Relaxed structures from a DFT study of interstitial O near the interface of amorphous Al2O3 on amorphous InGaZnO4

They can include metastable forms and reference structures, such as a clean host or a free molecule. Learned potentials proposed many of the starting structures, and made any amorphous part.

A periodic cell (Al52Ga20In20O159Zn20), relaxed in r2SCAN:
271
Lattice="11 0 0 0 11 0 0 0 25.6374" pbc="T T T"
O 7.584 9.457 0.25
Ga 8.304 3.745 0.313
O 0.29 9.911 0.255
In 2.577 3.933 0.482
Zn 6.92 0.227 0.643
Zn 3.55 0.523 0.679
O 5.711 7.176 0.689
Ga 5.694 5.275 1.065
O 8.959 5.323 1.108
In 10.941 6.132 1.12
In 3.563 7.485 1.111
O 1.387 7.705 1.125
In 9.432 9.073 1.069
O 5.84 3.193 1.162
O 3.842 5.362 1.314
O 3.078 2.188 1.633
O 9.115 2.648 1.575
O 3.369 9.789 1.583
Zn 0.017 2.891 1.659
O 0.423 0.966 1.758
Zn 1.496 9.623 1.843
O 0.929 4.502 2.175
O 5.833 0.235 2.336
O 9.732 7.51 2.53
O 8.865 10.535 2.529
Ga 5.811 2.073 2.555
O 6.406 5.494 2.845
Zn 8.507 5.788 2.987
Ga 10.434 0.27 3.132
O 4.281 7.691 3.117
Ga 2.836 2.003 3.431
Zn 8.867 2.828 3.474
O 0.492 9.716 3.531
In 4.317 9.863 3.474
O 7.191 2.035 3.764
O 1.227 6.776 3.76
O 4.604 2.64 3.869
Ga 1.41 4.913 3.94
Zn 5.005 4.652 3.968
Ga 10.837 7.954 3.954
O 2.931 0.329 4.131
In 7.418 10.902 4.141
In 6.092 7.28 4.157
O 1.639 3.016 4.339
O 9.38 4.472 4.277
O 10.127 1.448 4.506
Zn 3.012 7.122 4.54
O 6.064 9.346 4.489
O 3.246 5.155 4.586
O 7.977 6.839 4.892
Zn 1.712 10.113 5.077
O 3.161 8.874 5.305
Ga 5.648 2.378 5.504
O 6.169 4.162 5.528
Zn 0.032 3.04 5.587
O 8.759 10.109 5.576
O 10.651 8.12 5.741
O 0.828 4.921 5.839
O 6.59 0.898 5.906
In 8.255 4.939 5.945
O 5.105 6.742 5.998
In 2.728 4.024 6.367
In 9.831 0.578 6.543
O 4.057 2.286 6.55
In 8.657 8.221 6.531
Zn 0.251 6.512 6.736
O 0.875 10.732 6.736
In 4.55 8.494 6.887
O 9.662 2.676 7.008
Zn 2.621 0.938 7.104
O 1.392 2.537 7.145
Zn 5.604 5.324 7.316
O 9.348 6.289 7.324
O 4.33 10.527 7.414
O 1.621 7.592 7.636
O 6.82 8.713 7.559
In 6.48 10.887 7.671
O 7.398 4.454 7.795
Ga 0.769 9.214 7.849
O 3.953 4.465 8.007
O 8.476 0.471 8.192
In 8.046 2.601 8.515
Ga 4.339 2.667 8.499
O 10.04 8.994 8.522
O 6.026 1.885 8.636
In 0.218 3.053 8.802
Zn 8.55 5.54 8.991
O 3.18 1.2 9.083
O 4.294 8.437 9.055
O 5.855 6.076 9.194
Ga 3.773 10.264 9.225
O 1.907 9.754 9.303
Zn 2.261 7.527 9.453
O 10.796 1.151 9.604
O 9.441 3.87 9.629
In 6.371 8.04 9.633
O 6.573 10.2 9.802
O 1.674 3.914 9.998
Zn 1.489 0.472 10.1
Ga 9.978 7.954 10.088
In 9.13 0.053 10.18
O 8.302 7.082 10.192
Ga 4.651 5.274 10.314
O 4.515 3.378 10.363
O 0.448 6.947 10.393
O 5.333 10.766 10.361
O 7.909 1.73 10.621
Zn 5.936 1.77 10.721
O 3.192 6.446 10.713
Ga 2.819 2.984 11.189
O 9.742 9.41 11.276
In 1.181 5.364 11.596
O 2.091 1.377 11.659
In 9.203 2.963 11.688
Ga 4.196 7.571 11.929
O 3.345 9.402 11.854
O 5.411 5.915 11.958
Zn 7.484 6.331 11.988
O 5.866 8.466 11.951
O 10.982 3.693 12.266
O 5.045 1.447 12.405
O 8.104 4.592 12.397
Zn 4.925 10.475 12.424
O 2.824 4.255 12.489
O 10.03 1.109 12.709
Ga 0.869 1.259 13.02
Ga 9.765 8.953 13.082
O 8.259 7.802 13.185
Ga 2.24 9.111 13.314
Zn 4.279 5.01 13.402
O 0.504 8.273 13.421
O 3.258 7.325 13.479
O 0.587 5.625 13.654
Ga 6.628 8.478 13.73
Ga 5.842 2.202 13.821
O 7.694 2.26 13.807
O 1.464 10.75 13.896
O 6.188 10.24 14.038
Al 0.087 4 14.07
O 5.856 4.038 14.142
Al 7.793 4.114 14.062
O 0.988 2.496 14.327
O 9.466 9.979 14.56
Al 0.607 6.992 14.673
In 9.248 1.12 14.764
O 9.454 3.777 14.826
O 7.534 5.617 15.036
O 3.067 9.229 15.084
O 5.714 7.6 15.177
Al 3.637 7.511 15.311
O 4.093 5.704 15.355
O 5.296 1.496 15.46
O 10.168 7.265 15.636
Al 1.905 10.447 15.63
Al 5.833 5.566 15.691
O 1.956 6.793 15.747
Al 6.155 10.951 15.662
O 3.055 3.405 15.851
Al 9.79 9.016 16.028
Al 1.397 2.512 16.082
O 0.66 4.266 16.067
Al 2.435 5.061 16.086
Al 8.601 6.536 16.135
O 7.801 0.327 16.206
O 2.24 0.99 16.317
O 8.151 8.308 16.361
O 0.433 9.685 16.374
O 10.521 1.873 16.465
Al 4.553 2.777 16.495
Al 9.818 3.577 16.664
O 5.721 4.1 16.819
O 5.5 9.756 16.769
Al 6.459 8.199 16.894
O 8.063 2.818 17.23
O 8.945 5.14 17.207
O 6.705 6.375 17.315
O 3.965 7.669 17.289
Al 7.275 4.34 17.622
O 2.712 10.158 17.718
Al 7.875 1.159 17.768
O 2.505 5.214 17.859
Al 4.18 9.316 17.851
O 4.249 1.942 17.99
O 1.522 2.578 18.063
Al 0.964 9.58 18.083
Al 2.602 1.039 18.168
Al 2.729 6.88 18.327
O 10.312 3.513 18.501
O 6.46 0.534 18.642
Al 10.867 1.791 18.642
O 1.363 7.943 18.557
O 10.186 9.101 18.592
Al 1.147 4.303 18.652
O 6.691 8.487 18.69
O 0.852 0.208 18.834
O 9.299 0.819 18.755
O 0.115 5.746 18.918
Al 7.19 6.79 19.127
Al 9.449 5.047 19.21
O 7.462 4.739 19.335
O 8.93 6.84 19.313
Al 10.687 7.442 19.282
Al 5.096 1.507 19.502
O 4.534 9.347 19.64
Al 9.469 10.313 19.664
Al 6.365 9.963 19.78
O 3.296 0.877 19.929
O 3.45 6.741 19.944
O 1.882 4.231 20.348
O 5.942 6.383 20.337
O 0.432 1.919 20.45
O 5.985 2.796 20.466
O 7.976 10.16 20.5
Al 0.97 0.204 20.721
Al 4.837 7.758 20.737
Al 6.156 4.622 20.782
O 5.558 0.345 20.887
O 9.756 4.711 20.943
O 2.042 9.741 20.858
O 0.088 7.48 21.016
Al 3.734 10.45 20.96
Al 2.946 5.472 21.055
O 10.425 10.395 21.099
Al 1.298 2.99 21.479
O 6.193 8.765 21.461
O 4.378 4.576 21.635
Al 6.598 1.649 21.824
Al 0.045 5.78 21.809
Al 1.652 8.165 21.779
O 3.613 8.235 22.016
Al 7.584 9.603 22.131
O 1.816 6.274 22.152
O 8.266 2.331 22.258
O 7.186 4.849 22.303
Al 8.871 4.186 22.391
O 1.002 0.475 22.538
O 2.693 2.458 22.509
O 0.424 3.964 22.633
O 3.858 10.916 22.768
Al 4.147 3.37 22.913
Al 10.607 10.245 22.879
O 6.981 0.088 23.007
O 9.054 9.073 22.992
O 5.61 2.392 23.128
O 9.782 5.933 23.097
Al 2.47 0.854 23.314
O 0.766 8.861 23.283
O 5.027 6.423 23.629
Al 4.148 7.895 23.644
Al 6.583 5.749 23.713
Al 5.345 10.807 23.737
Al 9.276 7.46 23.762
Al 8.711 1.716 23.879
O 10.004 0.525 24.202
O 9.315 3.533 24.212
O 7.581 7.154 24.206
Al 0.103 3.92 24.328
O 5.37 9.107 24.26
O 4.065 3.473 24.681
O 2.836 8.037 24.778
O 2.148 0.527 24.972
Al 5.713 2.629 25.015
Al 1.056 8.396 25.015
O 6.701 4.593 25.099
O 5.192 0.794 25.221
O 7.5 1.933 25.178
O 1.003 5.141 25.195
O 10.268 7.665 25.224
Al 6.561 8.204 25.221
O 0.598 2.573 25.353
Al 0.448 0.741 25.521

A periodic cell (Al52Ga20In20O159Zn20, charge +1, net moment 1 μB), relaxed in r2SCAN:
271
Lattice="11 0 0 0 11 0 0 0 25.6374" pbc="T T T"
O 7.587 9.483 0.233
O 0.294 9.929 0.249
Ga 8.309 3.775 0.311
In 2.589 3.962 0.481
Zn 6.957 0.259 0.658
Zn 3.564 0.546 0.681
O 5.712 7.191 0.661
Ga 5.706 5.307 1.076
O 8.971 5.343 1.121
In 3.584 7.514 1.09
O 1.4 7.729 1.136
In 9.429 9.096 1.053
O 5.859 3.236 1.165
In 10.952 6.156 1.158
O 3.851 5.388 1.327
O 3.091 2.216 1.63
O 9.112 2.667 1.576
Zn 0.012 2.909 1.632
O 3.369 9.814 1.589
O 0.442 0.989 1.746
Zn 1.493 9.654 1.836
O 0.938 4.494 2.178
O 5.843 0.282 2.339
O 9.679 7.557 2.547
O 8.831 10.613 2.455
Ga 5.808 2.117 2.554
O 6.402 5.552 2.868
Zn 8.468 5.835 2.984
Ga 10.399 0.318 3.085
O 4.305 7.71 3.102
Ga 2.835 2.032 3.421
Zn 8.856 2.886 3.464
O 0.435 9.748 3.5
In 4.311 9.887 3.475
O 1.114 6.754 3.724
O 7.175 2.099 3.79
O 4.596 2.685 3.864
Zn 4.987 4.693 3.943
Ga 1.371 4.902 3.947
Ga 10.789 8.001 3.964
O 2.933 0.365 4.133
In 7.404 10.929 4.088
O 9.387 4.52 4.274
Zn 2.924 7.139 4.346
In 6.042 7.32 4.289
O 1.649 3.022 4.375
O 10.123 1.489 4.476
O 6.064 9.386 4.456
O 3.22 5.192 4.56
O 7.952 6.854 4.95
Zn 1.648 10.195 5.017
O 3.019 8.867 5.185
Ga 5.662 2.407 5.477
O 6.139 4.21 5.541
O 8.787 10.085 5.465
Zn 0.047 3.043 5.615
O 10.704 8.156 5.779
O 6.567 0.898 5.879
O 0.845 4.934 5.861
In 8.275 4.954 5.953
O 5.024 6.807 6.106
In 2.748 4.028 6.342
In 9.79 0.584 6.456
O 4.063 2.285 6.537
In 8.693 8.222 6.523
Zn 0.309 6.538 6.728
O 0.857 10.769 6.717
O 9.664 2.67 7.009
In 3.953 8.318 6.982
Zn 2.621 0.942 7.082
O 1.407 2.563 7.181
Zn 5.597 5.323 7.305
O 9.424 6.277 7.348
O 4.214 10.421 7.387
In 6.393 10.757 7.546
O 1.776 7.683 7.608
O 6.972 8.692 7.6
O 7.413 4.442 7.788
Ga 0.77 9.261 7.822
O 3.936 4.459 8.022
O 8.411 0.438 8.069
In 8.002 2.55 8.465
Ga 4.331 2.656 8.48
O 10.07 9.015 8.545
O 5.992 1.835 8.61
In 0.18 3.024 8.808
Zn 8.581 5.503 8.985
O 3.168 1.192 9.082
O 4.248 8.421 9.126
O 5.852 6.044 9.189
Ga 3.763 10.282 9.239
O 1.883 9.76 9.319
In 6.376 8.005 9.532
O 10.767 1.111 9.581
Zn 2.234 7.661 9.571
O 9.393 3.806 9.657
O 6.526 10.155 9.717
In 9.105 10.929 9.976
Zn 1.463 0.49 10.106
O 1.59 3.871 10.105
Ga 9.973 7.929 10.087
O 8.314 7.05 10.184
Ga 4.648 5.25 10.298
O 5.326 10.723 10.344
O 4.502 3.36 10.362
O 0.471 6.947 10.361
O 7.898 1.597 10.567
Zn 5.92 1.69 10.669
O 3.178 6.418 10.716
Ga 2.844 2.953 11.214
O 9.736 9.408 11.251
In 1.327 5.422 11.572
O 2.139 1.335 11.67
In 9.038 2.898 11.673
O 3.342 9.364 11.847
O 5.412 5.895 11.943
Ga 4.229 7.545 11.932
Zn 7.477 6.334 11.97
O 5.879 8.457 11.984
O 5.052 1.383 12.371
O 10.88 3.448 12.374
O 8.143 4.615 12.416
Zn 4.953 10.413 12.41
O 2.837 4.226 12.526
O 10.156 1.211 12.768
Ga 9.77 8.921 13.043
Ga 1.006 1.216 13.092
O 8.272 7.784 13.186
O 0.517 8.22 13.348
Ga 2.26 9.073 13.324
Zn 4.345 4.95 13.419
O 0.446 5.534 13.5
O 3.259 7.286 13.459
O 7.748 2.214 13.705
Ga 6.648 8.47 13.749
Ga 5.881 2.12 13.775
O 1.489 10.69 13.947
O 5.888 3.937 14.076
Al 7.768 4.1 14.065
O 6.215 10.234 14.055
Al 0.074 3.935 14.163
O 1.075 2.486 14.352
O 9.512 9.991 14.503
Al 0.59 6.904 14.558
In 9.27 1.132 14.805
O 9.42 3.726 14.867
O 7.513 5.606 15.04
O 3.097 9.188 15.083
O 5.744 7.609 15.209
Al 3.634 7.478 15.302
O 4.136 5.692 15.355
O 5.341 1.491 15.452
O 10.179 7.228 15.543
O 1.942 6.719 15.626
Al 1.958 10.4 15.697
Al 6.173 10.942 15.678
Al 5.854 5.673 15.796
O 3.088 3.401 15.868
O 0.668 4.269 16.003
Al 9.837 8.991 15.951
Al 1.438 2.505 16.11
Al 2.462 5.046 16.082
Al 8.628 6.516 16.105
O 7.828 0.313 16.213
O 2.267 0.979 16.324
O 8.211 8.301 16.348
O 0.44 9.658 16.388
O 10.548 1.872 16.472
Al 4.6 2.781 16.486
Al 9.802 3.553 16.699
O 5.754 4.123 16.814
O 5.516 9.747 16.785
Al 6.532 8.239 16.917
O 8.077 2.794 17.247
O 8.947 5.134 17.202
O 6.715 6.412 17.336
O 3.932 7.642 17.277
Al 7.297 4.316 17.642
O 2.713 10.127 17.679
Al 7.896 1.136 17.789
O 2.491 5.22 17.847
Al 4.184 9.285 17.848
O 4.279 1.944 17.98
O 1.541 2.59 18.059
Al 0.957 9.569 18.11
Al 2.627 1.035 18.171
Al 2.736 6.868 18.361
O 10.325 3.51 18.507
O 6.476 0.525 18.645
O 1.371 7.929 18.563
Al 10.891 1.787 18.66
Al 1.163 4.304 18.684
O 6.748 8.509 18.702
O 10.214 9.1 18.653
O 0.888 0.216 18.832
O 9.327 0.812 18.763
O 0.124 5.74 18.931
Al 7.213 6.801 19.145
Al 9.462 5.046 19.239
O 7.484 4.735 19.342
O 8.948 6.833 19.331
Al 10.7 7.438 19.309
Al 5.113 1.501 19.503
O 4.549 9.329 19.631
Al 9.477 10.313 19.693
Al 6.379 9.964 19.799
O 3.324 0.858 19.912
O 3.468 6.731 19.962
O 5.956 6.384 20.333
O 1.904 4.237 20.363
O 0.46 1.929 20.451
O 6.001 2.793 20.464
O 7.984 10.186 20.526
Al 0.986 0.21 20.732
Al 6.165 4.62 20.79
Al 4.854 7.755 20.751
O 5.567 0.34 20.889
O 2.047 9.744 20.851
O 9.777 4.705 20.964
O 0.104 7.473 21.037
Al 3.748 10.435 20.969
Al 2.964 5.474 21.083
O 10.439 10.416 21.117
Al 1.316 2.995 21.497
O 6.213 8.766 21.458
O 4.399 4.575 21.639
Al 6.612 1.649 21.83
Al 0.068 5.779 21.838
Al 1.66 8.175 21.792
O 3.626 8.271 22.009
O 1.843 6.288 22.174
Al 7.594 9.612 22.151
O 8.276 2.342 22.263
O 7.194 4.862 22.304
Al 8.871 4.194 22.404
O 1.02 0.49 22.544
O 2.716 2.462 22.509
O 0.463 3.988 22.647
O 3.873 10.926 22.771
Al 4.165 3.374 22.92
Al 10.618 10.261 22.892
O 6.99 0.1 23.016
O 9.069 9.085 23.003
O 5.624 2.396 23.132
O 9.797 5.938 23.114
Al 2.489 0.864 23.32
O 0.776 8.875 23.289
O 5.033 6.448 23.591
Al 4.156 7.92 23.639
Al 6.588 5.771 23.709
Al 9.289 7.47 23.77
Al 5.355 10.832 23.751
Al 8.722 1.733 23.885
O 10.016 0.544 24.204
O 9.326 3.549 24.213
O 7.589 7.174 24.198
Al 0.111 3.952 24.337
O 5.374 9.128 24.258
O 4.081 3.495 24.684
O 2.842 8.052 24.773
O 2.163 0.541 24.977
Al 5.727 2.651 25.02
Al 1.061 8.407 25.021
O 6.713 4.621 25.097
O 5.205 0.819 25.234
O 7.511 1.958 25.182
O 1.006 5.169 25.217
O 10.278 7.676 25.236
Al 6.57 8.228 25.211
O 0.61 2.594 25.343
Al 0.461 0.76 25.511

A periodic cell (Al52Ga20In20O159Zn20), relaxed in r2SCAN:
271
Lattice="11 0 0 0 11 0 0 0 25.6374" pbc="T T T"
O 7.577 9.479 0.217
O 0.292 9.915 0.226
Ga 8.304 3.758 0.312
In 2.569 3.942 0.49
Zn 6.973 0.261 0.676
Zn 3.569 0.541 0.683
O 5.713 7.178 0.66
In 9.419 9.086 1.039
Ga 5.691 5.289 1.076
O 8.969 5.328 1.109
In 3.579 7.5 1.062
O 1.394 7.716 1.141
O 5.843 3.224 1.17
In 10.954 6.139 1.198
O 3.836 5.378 1.309
O 3.093 2.205 1.638
O 9.089 2.656 1.594
Zn 10.99 2.887 1.636
O 3.354 9.797 1.564
O 0.416 0.965 1.733
Zn 1.477 9.648 1.83
O 0.936 4.452 2.191
O 5.825 0.281 2.336
O 8.788 10.614 2.42
O 9.645 7.551 2.532
Ga 5.795 2.114 2.568
O 6.382 5.528 2.862
Zn 8.45 5.812 2.969
Ga 10.362 0.294 3.068
O 4.288 7.672 3.068
Ga 2.84 2.018 3.429
Zn 8.858 2.865 3.496
O 0.395 9.723 3.477
In 4.274 9.855 3.456
O 1.02 6.678 3.709
O 7.164 2.08 3.808
O 4.59 2.666 3.892
Zn 4.964 4.683 3.977
Ga 1.311 4.833 3.996
Ga 10.738 7.983 3.969
O 2.915 0.341 4.108
In 7.364 10.906 4.091
O 9.376 4.531 4.247
Zn 2.852 7.083 4.22
In 6.038 7.295 4.249
O 1.619 2.968 4.37
O 6.024 9.359 4.429
O 10.096 1.455 4.466
O 3.179 5.157 4.583
O 7.94 6.848 4.945
Zn 1.605 10.222 5.007
O 2.919 8.817 5.062
O 8.768 10.026 5.402
Ga 5.702 2.402 5.5
O 6.163 4.208 5.513
Zn 0.143 2.894 5.685
O 10.651 8.099 5.774
O 6.574 0.865 5.911
O 0.841 4.861 5.924
In 8.287 4.944 5.946
O 5.052 6.779 6.057
In 9.736 0.514 6.439
In 2.789 4.025 6.425
In 8.654 8.203 6.53
O 4.144 2.313 6.61
Zn 0.259 6.489 6.742
O 0.774 10.729 6.673
In 3.849 8.262 6.835
O 9.726 2.589 7.024
Zn 2.736 0.884 7.167
O 1.508 2.483 7.206
Zn 5.651 5.351 7.306
O 4.118 10.36 7.297
O 9.367 6.269 7.373
O 1.711 7.635 7.572
In 6.317 10.777 7.624
O 7.015 8.764 7.677
O 7.419 4.361 7.755
Ga 0.766 9.247 7.809
O 8.415 0.369 8.098
O 4.028 4.484 8.073
In 8.074 2.5 8.498
Ga 4.416 2.648 8.576
O 10.081 9.017 8.594
O 6.074 1.808 8.653
In 0.224 3.01 8.815
O 4.216 8.181 8.876
Zn 8.473 5.479 9.011
O 3.36 1.101 9.16
O 5.993 6.044 9.219
O 1.9 9.778 9.207
Ga 3.864 10.07 9.23
Zn 2.256 7.574 9.539
In 6.311 8.091 9.526
O 10.945 1.094 9.575
O 9.394 3.774 9.632
O 5.744 10.267 9.735
In 9.362 10.87 9.926
O 1.7 3.89 9.965
Zn 1.66 0.473 10.131
Ga 9.979 7.878 10.111
Ga 4.672 5.228 10.203
O 8.299 7.062 10.204
O 4.542 3.369 10.385
O 0.487 6.915 10.354
Zn 6.118 1.139 10.537
O 8.069 1.43 10.573
O 3.204 6.318 10.698
O 3.478 9.002 11.025
Ga 2.87 3.001 11.17
O 9.767 9.346 11.284
In 1.232 5.328 11.548
O 2.106 1.444 11.705
In 9.158 2.805 11.7
O 5.457 5.886 11.935
Zn 7.532 6.265 11.948
Ga 4.279 7.398 11.925
O 5.833 8.515 12.13
O 3.203 9.995 12.073
O 10.926 3.704 12.152
O 5.304 1.21 12.255
O 8.138 4.526 12.394
O 2.838 4.233 12.517
Zn 5.134 10.339 12.569
O 10.129 1.12 12.814
Ga 0.947 1.313 13.103
Ga 9.774 8.931 13.084
O 8.306 7.725 13.207
Zn 4.383 4.829 13.387
O 3.282 7.537 13.435
O 0.528 8.279 13.43
Ga 2.209 9.17 13.455
O 0.611 5.604 13.628
Ga 5.981 2.038 13.712
O 7.827 2.211 13.821
Ga 6.721 8.424 13.835
Al 10.994 4.005 13.896
O 5.897 3.843 14.009
O 1.454 10.809 14.035
Al 7.776 4.089 14.066
O 6.358 10.204 14.162
O 1.007 2.645 14.348
Al 0.628 6.966 14.646
O 9.475 9.921 14.579
In 9.327 1.047 14.815
O 9.48 3.917 14.846
O 7.453 5.611 15.036
O 3.089 9.27 15.172
O 4.137 5.732 15.273
Al 3.664 7.548 15.308
O 5.726 7.637 15.263
O 5.352 1.467 15.404
O 10.205 7.241 15.62
O 1.994 6.795 15.695
Al 6.23 10.96 15.746
O 3.083 3.437 15.848
Al 5.82 5.718 15.836
Al 1.936 10.48 15.758
Al 1.396 2.57 16.113
Al 2.488 5.088 16.099
Al 8.642 6.495 16.059
Al 9.82 8.986 16.053
O 7.881 0.297 16.283
O 2.259 1.06 16.345
O 10.534 1.907 16.425
Al 4.598 2.775 16.431
O 0.707 4.303 16.369
O 8.18 8.253 16.362
O 0.431 9.7 16.426
Al 9.841 3.605 16.678
O 5.736 4.129 16.776
O 5.532 9.777 16.834
Al 6.508 8.235 16.965
O 8.065 2.82 17.223
O 8.914 5.157 17.205
O 3.964 7.694 17.296
O 6.643 6.407 17.384
Al 7.276 4.331 17.63
O 2.704 10.192 17.705
Al 7.925 1.181 17.812
O 2.599 5.262 17.867
Al 4.174 9.341 17.859
O 4.3 1.958 17.953
O 1.531 2.58 18.127
Al 0.957 9.601 18.139
Al 2.632 1.091 18.186
Al 2.757 6.915 18.363
O 10.278 3.509 18.528
Al 1.136 4.358 18.502
O 1.379 7.964 18.579
O 10.183 9.105 18.623
O 6.496 0.557 18.658
Al 10.896 1.827 18.747
O 6.76 8.515 18.737
O 9.337 0.846 18.805
O 0.862 0.224 18.887
O 0.097 5.772 18.85
Al 9.457 5.051 19.23
Al 7.205 6.796 19.165
O 7.46 4.744 19.342
Al 10.688 7.444 19.294
O 8.937 6.837 19.366
Al 5.124 1.525 19.49
O 4.553 9.364 19.639
Al 9.481 10.325 19.696
Al 6.386 9.986 19.805
O 3.346 0.898 19.91
O 3.47 6.78 19.971
O 1.848 4.297 20.307
O 5.952 6.401 20.364
O 0.438 1.926 20.522
O 5.996 2.809 20.467
O 7.989 10.202 20.537
Al 0.971 0.208 20.771
Al 6.154 4.632 20.79
Al 4.855 7.78 20.76
O 5.574 0.36 20.893
O 2.063 9.765 20.863
O 9.785 4.711 20.957
Al 2.947 5.487 21.042
O 0.119 7.469 21.015
Al 3.758 10.474 20.969
O 10.437 10.385 21.129
Al 1.32 3.057 21.459
O 6.208 8.789 21.475
O 4.374 4.579 21.622
Al 6.603 1.664 21.83
Al 0.079 5.782 21.829
Al 1.671 8.177 21.785
O 3.628 8.284 22.02
O 1.854 6.298 22.172
Al 7.595 9.625 22.158
O 8.27 2.346 22.256
O 7.191 4.862 22.304
Al 8.872 4.203 22.394
O 2.697 2.469 22.486
O 1.012 0.447 22.582
O 0.479 4.014 22.651
O 3.876 10.951 22.775
Al 4.146 3.383 22.912
Al 10.611 10.237 22.909
O 6.989 0.11 23.027
O 9.059 9.079 23.016
O 5.617 2.416 23.13
O 9.796 5.94 23.102
Al 2.482 0.879 23.322
O 0.761 8.841 23.286
O 5.027 6.439 23.602
Al 4.149 7.909 23.639
Al 6.582 5.761 23.713
Al 9.284 7.46 23.774
Al 5.353 10.828 23.758
Al 8.713 1.731 23.876
O 9.998 0.537 24.208
O 9.324 3.549 24.203
O 7.584 7.162 24.2
Al 0.106 3.959 24.336
O 5.359 9.122 24.264
O 4.058 3.482 24.68
O 2.828 8.034 24.765
O 2.166 0.559 24.984
Al 5.716 2.651 25.018
Al 1.046 8.38 25.019
O 6.698 4.606 25.097
O 5.209 0.819 25.235
O 7.509 1.963 25.181
O 0.993 5.168 25.234
O 10.269 7.657 25.242
Al 6.562 8.219 25.208
O 0.595 2.591 25.34
Al 0.455 0.753 25.501
